Relaxed surfaces of PtPd3B2 (P21)

Miller indices refer to the conventional cell with roughly a = 4.7 Å, b = 5.2 Å, c = 6.3 Å, beta = 90.0°. A slab's termination, or an adsorbate's site, needn't be the most stable one. Unless it was free, the lattice is the bulk crystal's, which may come from another functional.

A (110) slab (12 B, 18 Pd and 6 Pt atoms), relaxed in RPBE with the first 20 atoms held:
36
Lattice="6.395 0 0 0.0057 7.0847 0 0 0 24.21" pbc="T T F"
Pd 2.43 5.703 5.984
Pt 5.574 5.796 6.051
Pd 0.814 0.915 7.025
Pd 3.993 0.991 6.985
B 2.391 2.356 7.251
B 0.801 5.792 7.287
B 4.006 5.893 7.33
B 5.614 2.338 7.358
Pt 0.817 3.66 7.562
Pd 3.997 3.708 7.594
Pd 2.407 6.062 8.747
Pd 5.598 6.074 8.827
Pd 2.419 1.891 9.414
Pt 5.586 1.868 9.456
Pd 0.814 4.154 10.538
Pd 4 4.208 10.547
B 0.798 1.976 10.821
B 4.015 2.057 10.833
B 2.397 5.595 10.828
B 5.614 5.599 10.91
Pt 0.828 6.955 11.204
Pd 3.99 7 11.182
Pd 2.417 2.205 12.254
Pd 5.594 2.232 12.293
Pd 2.424 5.12 12.921
Pt 5.586 5.13 12.965
Pd 0.806 0.357 14.129
Pd 4.008 0.422 14.169
B 2.391 1.772 14.439
B 5.624 1.786 14.435
B 0.794 5.241 14.364
B 4.022 5.337 14.37
Pd 3.998 3.152 14.641
Pt 0.821 3.098 14.673
Pd 2.409 5.436 15.675
Pd 5.607 5.414 15.74

A (110) slab (12 B, 18 Pd and 6 Pt atoms), relaxed in RPBE with the first 20 atoms held:
36
Lattice="6.395 0 0 0.0057 7.0847 0 0 0 24.21" pbc="T T F"
Pd 2.409 5.416 6.041
Pd 5.606 5.396 5.976
Pt 0.821 3.081 7.044
Pd 3.998 3.135 7.08
B 2.391 1.755 7.281
B 5.624 1.768 7.276
B 0.794 5.224 7.35
B 4.021 5.321 7.346
Pd 0.807 0.34 7.594
Pd 4.006 0.406 7.555
Pd 2.422 5.116 8.795
Pt 5.586 5.12 8.75
Pd 5.598 2.201 9.414
Pd 2.412 2.198 9.47
Pt 0.826 6.946 10.556
Pd 3.993 6.989 10.575
B 5.614 5.599 10.8
B 0.798 1.976 10.889
B 4.015 2.057 10.877
B 2.397 5.595 10.882
Pd 0.815 4.141 11.209
Pd 3.997 4.198 11.191
Pt 5.586 1.844 12.259
Pd 2.422 1.858 12.306
Pd 5.598 6.061 12.887
Pd 2.408 6.044 12.969
Pd 4.002 3.676 14.124
Pt 0.817 3.627 14.157
B 5.616 2.304 14.357
B 0.803 5.76 14.425
B 4.008 5.862 14.382
B 2.394 2.325 14.465
Pd 0.817 0.881 14.691
Pd 3.994 0.957 14.733
Pd 2.432 5.652 15.727
Pt 5.575 5.753 15.661

A (110) slab with H added as an adsorbate (12 B, 1 H, 18 Pd and 6 Pt atoms), relaxed in RPBE with the first 20 atoms held:
37
Lattice="6.395 0 0 0.0057 7.0847 0 0 0 24.21" pbc="T T F"
Pd 2.409 5.416 6.041
Pd 5.606 5.396 5.976
Pt 0.821 3.081 7.044
Pd 3.998 3.135 7.08
B 2.391 1.755 7.281
B 5.624 1.768 7.276
B 0.794 5.224 7.35
B 4.021 5.321 7.346
Pd 0.807 0.34 7.594
Pd 4.006 0.406 7.555
Pd 2.422 5.116 8.795
Pt 5.586 5.12 8.75
Pd 5.598 2.201 9.414
Pd 2.412 2.198 9.47
Pt 0.826 6.946 10.556
Pd 3.993 6.989 10.575
B 5.614 5.599 10.8
B 0.798 1.976 10.889
B 4.015 2.057 10.877
B 2.397 5.595 10.882
Pd 0.816 4.138 11.173
Pd 4 4.203 11.178
Pt 5.589 1.846 12.255
Pd 2.415 1.871 12.297
Pd 5.663 6.05 12.912
Pd 2.372 6.044 12.98
Pd 3.993 3.717 14.065
Pt 0.824 3.71 14.181
B 5.629 2.377 14.337
B 4.023 5.93 14.272
B 2.383 2.379 14.441
B 0.834 5.816 14.565
Pd 0.816 0.929 14.659
Pd 3.998 1.039 14.675
Pt 5.433 5.81 15.688
Pd 2.585 5.784 15.763
H 4.228 5.768 16.933

A (110) slab with H added as an adsorbate (12 B, 1 H, 18 Pd and 6 Pt atoms), relaxed in RPBE with the first 20 atoms held:
37
Lattice="6.395 0 0 0.0057 7.0847 0 0 0 24.21" pbc="T T F"
Pd 2.409 5.416 6.041
Pd 5.606 5.396 5.976
Pt 0.821 3.081 7.044
Pd 3.998 3.135 7.08
B 2.391 1.755 7.281
B 5.624 1.768 7.276
B 0.794 5.224 7.35
B 4.021 5.321 7.346
Pd 0.807 0.34 7.594
Pd 4.006 0.406 7.555
Pd 2.422 5.116 8.795
Pt 5.586 5.12 8.75
Pd 5.598 2.201 9.414
Pd 2.412 2.198 9.47
Pt 0.826 6.946 10.556
Pd 3.993 6.989 10.575
B 5.614 5.599 10.8
B 0.798 1.976 10.889
B 4.015 2.057 10.877
B 2.397 5.595 10.882
Pd 0.813 4.145 11.172
Pd 3.995 4.192 11.157
Pt 5.581 1.835 12.254
Pd 2.432 1.868 12.295
Pd 5.53 6.039 12.921
Pd 2.449 6.037 12.988
Pt 0.819 3.655 14.054
Pd 3.99 3.74 14.156
B 5.603 2.359 14.337
B 0.782 5.809 14.293
B 2.396 2.367 14.442
B 3.969 5.888 14.548
Pd 0.813 0.961 14.641
Pd 3.992 0.989 14.694
Pt 5.743 5.797 15.697
Pd 2.242 5.784 15.769
H 0.542 5.806 16.947

A (110) slab with S added as an adsorbate (12 B, 18 Pd, 6 Pt and 1 S atoms), relaxed in RPBE with the first 20 atoms held:
37
Lattice="6.395 0 0 0.0057 7.0847 0 0 0 24.21" pbc="T T F"
Pd 2.409 5.416 6.041
Pd 5.606 5.396 5.976
Pt 0.821 3.081 7.044
Pd 3.998 3.135 7.08
B 2.391 1.755 7.281
B 5.624 1.768 7.276
B 0.794 5.224 7.35
B 4.021 5.321 7.346
Pd 0.807 0.34 7.594
Pd 4.006 0.406 7.555
Pd 2.422 5.116 8.795
Pt 5.586 5.12 8.75
Pd 5.598 2.201 9.414
Pd 2.412 2.198 9.47
Pt 0.826 6.946 10.556
Pd 3.993 6.989 10.575
B 5.614 5.599 10.8
B 0.798 1.976 10.889
B 4.015 2.057 10.877
B 2.397 5.595 10.882
Pd 0.814 4.138 11.165
Pd 3.999 4.206 11.151
Pd 2.426 1.924 12.328
Pt 5.581 1.879 12.268
Pd 5.644 6.089 12.888
Pd 2.392 6.097 12.96
Pd 3.995 3.787 14.08
B 5.624 2.457 14.328
Pt 0.833 3.773 14.292
B 4.035 5.954 14.251
B 2.401 2.441 14.468
B 0.845 5.89 14.492
Pd 0.815 0.991 14.657
Pd 4.016 1.125 14.849
Pt 5.536 5.779 15.67
Pd 2.553 5.839 15.751
S 4.209 7.045 17.081

A (110) slab with S added as an adsorbate (12 B, 18 Pd, 6 Pt and 1 S atoms), relaxed in RPBE with the first 20 atoms held:
37
Lattice="6.395 0 0 0.0057 7.0847 0 0 0 24.21" pbc="T T F"
Pd 2.409 5.416 6.041
Pd 5.606 5.396 5.976
Pt 0.821 3.081 7.044
Pd 3.998 3.135 7.08
B 2.391 1.755 7.281
B 5.624 1.768 7.276
B 0.794 5.224 7.35
B 4.021 5.321 7.346
Pd 0.807 0.34 7.594
Pd 4.006 0.406 7.555
Pd 2.422 5.116 8.795
Pt 5.586 5.12 8.75
Pd 5.598 2.201 9.414
Pd 2.412 2.198 9.47
Pt 0.826 6.946 10.556
Pd 3.993 6.989 10.575
B 5.614 5.599 10.8
B 0.798 1.976 10.889
B 4.015 2.057 10.877
B 2.397 5.595 10.882
Pd 0.807 4.146 11.197
Pd 4.005 4.205 11.192
Pt 5.586 1.865 12.246
Pd 2.42 1.946 12.319
Pd 5.603 6.123 12.877
Pd 2.413 6.064 12.952
B 5.62 2.52 14.245
Pd 3.903 3.767 14.211
Pt 0.899 3.739 14.291
B 0.79 5.871 14.401
B 4.03 5.931 14.356
Pd 0.701 0.963 14.616
Pd 4.125 1.039 14.701
B 2.368 2.414 15.022
Pt 5.577 5.687 15.633
Pd 2.429 6.064 15.745
S 2.427 1.363 16.546
